Relaxed structures from a DFT study of the etch step (*O)3Si(CH3) + H(g) → (*O)3Si(CH2•) + H2(g) (H• taking H) on α-cristobalite SiO2(101) with 4.9 single silanols per nm²

They can include metastable forms, forms that only their symmetry keeps from distorting, and reference structures, such as a clean host or a free molecule. Many lattices were held, and may come from another functional. Learned potentials proposed many of the starting structures, and made any amorphous part.

A slab (1 C, 17 H, 63 O and 32 Si atoms, net moment 1 μB), relaxed in r2SCAN+rVV10 with the first 40 atoms held:
113
Lattice="12.8567 0 0 -2.0524 12.6918 0 0 0 25" pbc="T T F"
H 7.08 2.814 6
H 3.353 5.987 6
H -0.375 9.16 6
H 8.755 12.333 6
H 1.73 0.184 6.474
H 10.859 3.357 6.474
H 7.132 6.53 6.474
H 3.405 9.703 6.474
O 5.86 1.102 7.332
O 2.133 4.275 7.332
O 11.262 7.448 7.332
O 7.535 10.621 7.332
Si 6.589 2.542 7.355
Si 2.862 5.715 7.355
Si -0.866 8.888 7.355
Si 8.264 12.061 7.355
Si 2.254 0.295 7.843
O 9.267 0.518 7.774
Si 11.383 3.467 7.843
O 5.539 3.691 7.774
Si 7.656 6.64 7.843
O 1.812 6.864 7.774
Si 3.929 9.813 7.843
O 10.941 10.037 7.774
O 0 2.816 7.898
O 9.129 5.989 7.898
O 5.402 9.162 7.898
O 1.675 12.335 7.898
Si 5.232 0.017 8.345
O 2.383 1.84 8.29
Si 1.505 3.19 8.345
O 11.512 5.013 8.29
Si 10.634 6.363 8.345
O 7.785 8.186 8.29
Si 6.907 9.536 8.345
O 4.058 11.358 8.29
O 7.806 2.577 8.414
O 4.078 5.75 8.414
O 0.351 8.923 8.414
O 9.481 12.096 8.414
Si 10.776 11.238 8.849
Si 9.109 1.721 8.85
O 10.409 2.678 8.864
Si 5.378 4.891 8.853
O 6.68 5.848 8.865
Si 1.65 8.065 8.855
O 2.954 9.02 8.867
O -0.772 12.187 8.869
O 5.261 0.624 9.84
O 1.539 3.835 9.822
O 10.675 7.015 9.817
O 6.9 10.166 9.833
O 5.191 4.296 10.344
O 10.529 10.664 10.338
O 8.939 1.154 10.351
O 1.446 7.505 10.359
O 0.136 2.121 11.222
O 9.186 5.35 11.189
Si 9.986 6.757 11.245
Si 4.621 0.391 11.299
Si 0.88 3.559 11.262
O 5.454 8.535 11.301
Si 6.253 9.946 11.296
O 1.768 11.672 11.308
O 3.597 1.604 11.608
O -0.168 4.741 11.602
O 8.972 7.964 11.577
O 5.265 11.171 11.656
Si 9.429 1.392 11.877
Si 5.674 4.519 11.876
Si 1.918 7.674 11.9
Si 11.044 10.835 11.86
O -0.344 10.18 12.001
O 10.896 0.766 12.131
O 7.15 3.912 12.122
O 3.391 7.062 12.118
O 9.561 2.963 12.236
O 5.783 6.088 12.226
Si 8.692 4.318 12.345
O 2.012 9.229 12.344
O -1.659 12.391 12.272
O 5.773 0.421 12.431
Si 12.451 1.1 12.369
O 2.04 3.596 12.391
O 11.139 6.745 12.381
Si 4.932 7.451 12.395
O 7.44 9.946 12.398
Si 1.17 10.606 12.364
Si 3.364 2.734 12.747
Si -0.404 5.871 12.74
Si 8.744 9.062 12.748
O 8.371 0.653 12.839
O 4.632 3.733 12.835
O 0.869 6.864 12.834
O 10.023 10.054 12.843
Si 5.079 12.298 12.825
O -0.16 1.796 13.826
O 8.915 5.033 13.797
O 1.284 11.35 13.816
O 5.088 8.043 13.896
H 0.756 1.777 14.141
H 9.82 4.986 14.142
O 3.012 2.011 14.166
O -0.766 5.151 14.158
H 8.677 7.379 14.222
H 5.987 8.195 14.217
O 8.426 8.31 14.155
H 3.425 1.153 14.325
H -0.413 4.264 14.303
C 4.936 11.534 14.468
H 4.311 10.663 14.643
H 1.051 10.836 14.594
H 5.519 11.868 15.32

A slab (1 C, 17 H, 63 O and 32 Si atoms, net moment 1 μB), relaxed in r2SCAN+rVV10 with the first 40 atoms held:
113
Lattice="12.8567 0 0 -2.0524 12.6918 0 0 0 25" pbc="T T F"
H 7.08 2.814 6
H 3.353 5.987 6
H -0.375 9.16 6
H 8.755 12.333 6
H 1.73 0.184 6.474
H 10.859 3.357 6.474
H 7.132 6.53 6.474
H 3.405 9.703 6.474
O 5.86 1.102 7.332
O 2.133 4.275 7.332
O 11.262 7.448 7.332
O 7.535 10.621 7.332
Si 6.589 2.542 7.355
Si 2.862 5.715 7.355
Si -0.866 8.888 7.355
Si 8.264 12.061 7.355
Si 2.254 0.295 7.843
O 9.267 0.518 7.774
Si 11.383 3.467 7.843
O 5.539 3.691 7.774
Si 7.656 6.64 7.843
O 1.812 6.864 7.774
Si 3.929 9.813 7.843
O 10.941 10.037 7.774
O 0 2.816 7.898
O 9.129 5.989 7.898
O 5.402 9.162 7.898
O 1.675 12.335 7.898
Si 5.232 0.017 8.345
O 2.383 1.84 8.29
Si 1.505 3.19 8.345
O 11.512 5.013 8.29
Si 10.634 6.363 8.345
O 7.785 8.186 8.29
Si 6.907 9.536 8.345
O 4.058 11.358 8.29
O 7.806 2.577 8.414
O 4.078 5.75 8.414
O 0.351 8.923 8.414
O 9.481 12.096 8.414
Si 10.776 11.238 8.849
Si 9.109 1.721 8.85
O 10.409 2.678 8.864
Si 5.378 4.891 8.853
O 6.68 5.848 8.865
Si 1.65 8.066 8.855
O 2.954 9.02 8.867
O -0.772 12.187 8.868
O 5.262 0.626 9.839
O 1.54 3.836 9.821
O 10.673 7.016 9.817
O 6.901 10.166 9.833
O 5.191 4.298 10.344
O 10.531 10.665 10.339
O 8.94 1.154 10.351
O 1.446 7.505 10.359
O 0.133 2.124 11.222
O 9.183 5.354 11.19
Si 9.985 6.76 11.246
Si 4.62 0.393 11.298
Si 0.879 3.563 11.261
O 5.452 8.541 11.304
Si 6.253 9.95 11.296
O 1.763 11.676 11.305
O 3.597 1.608 11.608
O -0.168 4.745 11.6
O 8.972 7.967 11.58
O 5.267 11.176 11.654
Si 9.43 1.395 11.877
Si 5.673 4.521 11.876
Si 1.917 7.676 11.9
Si 11.045 10.839 11.862
O -0.343 10.185 12.007
O 10.895 0.768 12.132
O 7.149 3.915 12.124
O 3.391 7.064 12.118
O 9.562 2.966 12.233
O 5.783 6.091 12.225
Si 8.691 4.32 12.345
O 2.013 9.231 12.342
O -1.658 12.395 12.271
O 5.769 0.42 12.432
Si 12.451 1.104 12.369
O 2.038 3.599 12.39
O 11.139 6.748 12.381
Si 4.931 7.454 12.396
O 7.44 9.953 12.397
Si 1.173 10.61 12.365
Si 3.362 2.737 12.746
Si -0.405 5.874 12.739
Si 8.744 9.068 12.749
O 8.369 0.658 12.838
O 4.629 3.737 12.835
O 0.869 6.866 12.835
O 10.024 10.058 12.844
Si 5.078 12.301 12.825
O -0.161 1.8 13.825
O 8.915 5.033 13.798
O 1.297 11.352 13.817
O 5.087 8.046 13.898
H 0.756 1.781 14.141
H 9.82 4.986 14.141
O 3.01 2.014 14.165
O -0.766 5.152 14.156
H 8.676 7.39 14.229
H 5.987 8.201 14.214
O 8.42 8.319 14.157
H 3.423 1.157 14.324
H -0.415 4.264 14.299
C 4.941 11.537 14.468
H 4.389 10.615 14.629
H 1.121 10.824 14.6
H 5.436 11.942 15.344

A slab (1 C, 17 H, 63 O and 32 Si atoms, net moment 1 μB), relaxed in r2SCAN+rVV10 with the first 40 atoms held:
113
Lattice="12.8567 0 0 -2.0524 12.6918 0 0 0 25" pbc="T T F"
H 7.08 2.814 6
H 3.353 5.987 6
H -0.375 9.16 6
H 8.755 12.333 6
H 1.73 0.184 6.474
H 10.859 3.357 6.474
H 7.132 6.53 6.474
H 3.405 9.703 6.474
O 5.86 1.102 7.332
O 2.133 4.275 7.332
O 11.262 7.448 7.332
O 7.535 10.621 7.332
Si 6.589 2.542 7.355
Si 2.862 5.715 7.355
Si -0.866 8.888 7.355
Si 8.264 12.061 7.355
Si 2.254 0.295 7.843
O 9.267 0.518 7.774
Si 11.383 3.467 7.843
O 5.539 3.691 7.774
Si 7.656 6.64 7.843
O 1.812 6.864 7.774
Si 3.929 9.813 7.843
O 10.941 10.037 7.774
O 0 2.816 7.898
O 9.129 5.989 7.898
O 5.402 9.162 7.898
O 1.675 12.335 7.898
Si 5.232 0.017 8.345
O 2.383 1.84 8.29
Si 1.505 3.19 8.345
O 11.512 5.013 8.29
Si 10.634 6.363 8.345
O 7.785 8.186 8.29
Si 6.907 9.536 8.345
O 4.058 11.358 8.29
O 7.806 2.577 8.414
O 4.078 5.75 8.414
O 0.351 8.923 8.414
O 9.481 12.096 8.414
Si 9.107 1.72 8.849
Si 5.38 4.892 8.849
O 10.409 2.676 8.864
O 6.68 5.849 8.866
Si 1.65 8.066 8.858
O 2.954 9.02 8.866
Si 10.776 11.239 8.85
O -0.772 12.188 8.868
O 5.262 0.63 9.838
O 1.545 3.817 9.832
O 10.671 7.018 9.816
O 6.91 10.171 9.829
O 8.918 1.149 10.345
O 5.201 4.296 10.341
O 10.524 10.68 10.344
O 1.452 7.503 10.361
O 0.12 2.106 11.224
O 9.214 5.337 11.199
Si 4.62 0.381 11.294
Si 0.882 3.535 11.271
Si 9.999 6.753 11.252
O 5.462 8.544 11.296
Si 6.26 9.954 11.29
O 1.759 11.669 11.293
O 3.595 1.598 11.613
O -0.15 4.726 11.618
O 8.976 7.95 11.6
O 5.271 11.18 11.637
Si 9.42 1.369 11.868
Si 5.7 4.533 11.864
Si 1.931 7.679 11.902
Si 11.056 10.831 11.864
O -0.333 10.183 11.976
O 10.884 0.722 12.089
O 7.169 3.915 12.122
O 3.407 7.064 12.111
O 9.571 2.937 12.233
O 5.805 6.1 12.212
Si 8.717 4.302 12.349
O 2.025 9.233 12.337
O -1.649 12.387 12.302
O 5.765 0.41 12.432
Si 12.427 1.08 12.36
O 2.034 3.532 12.413
O 11.163 6.746 12.376
Si 4.945 7.46 12.391
O 7.448 9.957 12.39
Si 1.177 10.603 12.375
Si 3.402 2.736 12.743
Si -0.385 5.87 12.744
O 8.369 0.636 12.842
O 4.653 3.752 12.829
O 0.893 6.853 12.835
Si 8.747 9.068 12.752
O 10.033 10.048 12.843
Si 5.07 12.285 12.825
O -0.247 1.793 13.821
O 8.941 5 13.807
O 5.107 8.042 13.893
O 1.296 11.217 13.873
H 1.094 12.15 14.003
H 9.852 4.974 14.14
H 0.614 1.685 14.241
O 3.166 1.998 14.188
O -0.757 5.151 14.161
H 6.005 8.213 14.206
O 8.401 8.341 14.166
H -0.428 4.253 14.29
H 8.702 7.431 14.28
C 4.905 11.509 14.459
H 4.077 10.845 14.693
H 3.857 2.099 14.848
H 5.636 11.64 15.25

A slab (1 C, 17 H, 63 O and 32 Si atoms, net moment 1 μB), relaxed in r2SCAN+rVV10 with the first 40 atoms held:
113
Lattice="12.8567 0 0 -2.0524 12.6918 0 0 0 25" pbc="T T F"
H 7.08 2.814 6
H 3.353 5.987 6
H -0.375 9.16 6
H 8.755 12.333 6
H 1.73 0.184 6.474
H 10.859 3.357 6.474
H 7.132 6.53 6.474
H 3.405 9.703 6.474
O 5.86 1.102 7.332
O 2.133 4.275 7.332
O 11.262 7.448 7.332
O 7.535 10.621 7.332
Si 6.589 2.542 7.355
Si 2.862 5.715 7.355
Si -0.866 8.888 7.355
Si 8.264 12.061 7.355
Si 2.254 0.294 7.843
O 9.266 0.518 7.774
Si 11.383 3.467 7.843
O 5.539 3.691 7.774
Si 7.656 6.64 7.843
O 1.812 6.864 7.774
Si 3.929 9.813 7.843
O 10.942 10.037 7.774
O 0 2.816 7.898
O 9.129 5.989 7.898
O 5.402 9.162 7.898
O 1.675 12.335 7.898
Si 5.232 0.017 8.345
O 2.383 1.84 8.29
Si 1.505 3.19 8.345
O 11.512 5.013 8.29
Si 10.634 6.363 8.345
O 7.785 8.186 8.29
Si 6.907 9.536 8.345
O 4.058 11.358 8.29
O 7.806 2.577 8.414
O 4.078 5.75 8.414
O 0.351 8.923 8.414
O 9.48 12.096 8.414
Si 10.776 11.238 8.85
Si 9.109 1.721 8.851
O 10.41 2.678 8.864
Si 5.379 4.891 8.853
O 6.679 5.849 8.866
Si 1.65 8.066 8.855
O 2.954 9.021 8.869
O -0.772 12.187 8.869
O 5.264 0.626 9.84
O 1.54 3.837 9.821
O 10.675 7.019 9.816
O 6.902 10.169 9.832
O 5.193 4.298 10.345
O 10.532 10.664 10.34
O 8.942 1.152 10.351
O 1.448 7.504 10.358
O 0.135 2.128 11.226
O 9.184 5.359 11.19
Si 9.987 6.764 11.245
Si 4.624 0.398 11.3
Si 0.881 3.566 11.262
O 5.454 8.546 11.304
Si 6.256 9.955 11.295
O 1.762 11.683 11.308
O 3.604 1.615 11.609
O -0.165 4.75 11.6
O 8.975 7.972 11.581
O 5.27 11.181 11.656
Si 9.433 1.398 11.875
Si 5.677 4.526 11.876
Si 1.921 7.678 11.898
Si 11.049 10.839 11.862
O -0.339 10.186 12.005
O 10.897 0.77 12.135
O 7.152 3.919 12.127
O 3.394 7.066 12.118
O 9.566 2.97 12.226
O 5.788 6.096 12.222
Si 8.695 4.323 12.344
O 2.019 9.234 12.335
O -1.655 12.396 12.268
O 5.773 0.422 12.435
Si 12.453 1.104 12.371
O 2.042 3.604 12.39
O 11.141 6.752 12.38
Si 4.935 7.458 12.394
O 7.445 9.959 12.394
Si 1.176 10.611 12.364
Si 3.366 2.744 12.746
Si -0.402 5.879 12.739
Si 8.747 9.073 12.749
O 8.371 0.667 12.839
O 4.633 3.745 12.837
O 0.872 6.872 12.835
O 10.029 10.06 12.846
Si 5.084 12.304 12.828
O -0.158 1.797 13.828
O 8.923 5.031 13.799
O 1.303 11.344 13.82
O 5.092 8.049 13.896
H 0.759 1.778 14.144
H 9.831 4.989 14.137
O 3.013 2.025 14.168
O -0.766 5.16 14.156
H 8.68 7.401 14.236
H 5.993 8.2 14.213
O 8.415 8.326 14.156
H 3.438 1.177 14.339
H -0.406 4.278 14.309
C 4.962 11.542 14.473
H 4.464 10.589 14.632
H 1.169 10.799 14.6
H 5.406 11.99 15.356

A slab (1 C, 17 H, 63 O and 32 Si atoms, net moment 1 μB), relaxed in r2SCAN+rVV10 with the first 40 atoms held:
113
Lattice="12.8567 0 0 -2.0524 12.6918 0 0 0 25" pbc="T T F"
H 7.08 2.814 6
H 3.353 5.987 6
H -0.375 9.16 6
H 8.755 12.333 6
H 1.73 0.184 6.474
H 10.859 3.357 6.474
H 7.132 6.53 6.474
H 3.405 9.703 6.474
O 5.86 1.102 7.332
O 2.133 4.275 7.332
O 11.262 7.448 7.332
O 7.535 10.621 7.332
Si 6.589 2.542 7.355
Si 2.862 5.715 7.355
Si -0.866 8.888 7.355
Si 8.264 12.061 7.355
Si 2.254 0.295 7.843
O 9.267 0.518 7.774
Si 11.383 3.467 7.843
O 5.539 3.691 7.774
Si 7.656 6.64 7.843
O 1.812 6.864 7.774
Si 3.929 9.813 7.843
O 10.941 10.037 7.774
O 0 2.816 7.898
O 9.129 5.989 7.898
O 5.402 9.162 7.898
O 1.675 12.335 7.898
Si 5.232 0.017 8.345
O 2.383 1.84 8.29
Si 1.505 3.19 8.345
O 11.512 5.013 8.29
Si 10.634 6.363 8.345
O 7.785 8.186 8.29
Si 6.907 9.536 8.345
O 4.058 11.358 8.29
O 7.806 2.577 8.414
O 4.078 5.75 8.414
O 0.351 8.923 8.414
O 9.481 12.096 8.414
Si 9.109 1.722 8.85
Si 10.776 11.238 8.849
O 10.409 2.678 8.863
Si 5.379 4.892 8.852
O 6.68 5.849 8.865
Si 1.65 8.066 8.854
O 2.954 9.02 8.868
O -0.772 12.187 8.868
O 5.258 0.625 9.841
O 1.541 3.837 9.821
O 10.675 7.018 9.816
O 6.902 10.166 9.833
O 5.193 4.301 10.345
O 10.533 10.666 10.34
O 8.942 1.154 10.351
O 1.443 7.499 10.355
O 0.139 2.124 11.223
O 9.184 5.358 11.19
Si 9.986 6.763 11.245
Si 4.621 0.397 11.303
Si 0.881 3.564 11.261
O 5.448 8.548 11.306
Si 6.253 9.954 11.296
O 1.76 11.682 11.315
O 3.603 1.615 11.616
O -0.168 4.745 11.599
O 8.974 7.971 11.58
O 5.271 11.185 11.65
Si 9.434 1.399 11.875
Si 5.677 4.529 11.876
Si 1.918 7.672 11.894
Si 11.047 10.839 11.863
O -0.342 10.182 12.007
O 10.899 0.772 12.132
O 7.152 3.921 12.127
O 3.391 7.058 12.109
O 9.565 2.97 12.229
O 5.788 6.099 12.224
Si 8.695 4.324 12.345
O 2.017 9.229 12.328
O -1.655 12.395 12.272
O 5.773 0.423 12.435
Si 12.455 1.104 12.37
O 2.041 3.605 12.389
O 11.14 6.75 12.38
Si 4.928 7.458 12.394
O 7.44 9.954 12.398
Si 1.174 10.605 12.366
Si 3.366 2.748 12.749
Si -0.404 5.874 12.738
Si 8.744 9.07 12.75
O 8.374 0.664 12.838
O 4.632 3.749 12.837
O 0.87 6.867 12.833
O 10.024 10.061 12.845
Si 5.084 12.306 12.825
O -0.157 1.801 13.826
O 8.923 5.034 13.799
O 1.305 11.326 13.827
O 5.069 8.049 13.897
H 0.759 1.783 14.142
H 9.83 4.991 14.137
O 3.01 2.038 14.174
O -0.766 5.152 14.154
H 8.677 7.393 14.23
H 5.965 8.213 14.221
O 8.422 8.322 14.158
H -0.415 4.265 14.298
H 3.446 1.199 14.362
C 4.957 11.545 14.47
H 1.144 10.777 14.6
H 4.3 10.702 14.666
H 5.573 11.859 15.307
